Relaxed surfaces of TaHf2AlC2 (P63/mmc)

Miller indices refer to the conventional cell with roughly a = 3.2 Å, c = 19.4 Å. A slab's termination, or an adsorbate's site, needn't be the most stable one. Unless it was free, the lattice is the bulk crystal's, which may come from another functional.

A (0001) slab with C2Hf2Ta beyond the crystal's formula (2 Al, 6 C, 6 Hf and 3 Ta atoms), relaxed in r2SCAN:
17
Lattice="3.2299 0 0 -1.615 2.7972 0 0 0 39.3035" pbc="T T F"
Hf 1.615 0.932 7.514
C 0 1.865 8.71
Ta 0 0 10.005
C 1.615 0.932 11.296
Hf 0 1.865 12.504
Al 0 0 14.829
Hf 0 1.865 17.148
C 1.615 0.932 18.362
Ta 0 0 19.652
C 0 1.865 20.941
Hf 1.615 0.932 22.155
Al 0 0 24.474
Hf 1.615 0.932 26.8
C 0 1.865 28.007
Ta 0 0 29.298
C 1.615 0.932 30.594
Hf 0 1.865 31.79

A (0001) slab with Al beyond the crystal's formula (3 Al, 4 C, 4 Hf and 2 Ta atoms), relaxed in r2SCAN:
13
Lattice="3.2299 0 0 -1.615 2.7972 0 0 0 34.2968" pbc="T T F"
Al 0 0 7.543
Hf 0 1.865 9.82
C 1.615 0.932 11.045
Ta 0 0 12.324
C 0 1.865 13.617
Hf 1.615 0.932 14.837
Al 0 0 17.148
Hf 1.615 0.932 19.46
C 0 1.865 20.68
Ta 0 0 21.973
C 1.615 0.932 23.252
Hf 0 1.865 24.477
Al 0 0 26.754

A (0001) slab (4 Al, 8 C, 8 Hf and 4 Ta atoms), relaxed in r2SCAN:
24
Lattice="3.2299 0 0 0 5.5944 0 0 0 34.2968" pbc="T T F"
Al 0 0.717 7.568
Hf 1.615 0.876 9.838
Hf 0 3.65 9.788
C 1.615 4.579 11.005
C 0 1.813 11.068
Ta 1.615 2.731 12.31
Ta 0 5.527 12.32
C 1.615 0.868 13.614
C 0 3.665 13.617
Hf 0 1.803 14.825
Hf 1.615 4.6 14.824
Al 0 5.532 17.147
Al 1.615 2.735 17.15
Hf 0 1.803 19.473
Hf 1.615 4.6 19.472
C 1.615 0.868 20.68
C 0 3.665 20.682
Ta 1.615 2.73 21.976
Ta 0 5.528 21.987
C 1.615 4.61 23.229
C 0 1.782 23.292
Hf 1.615 0.852 24.509
Hf 0 3.673 24.459
Al 1.615 3.514 26.729
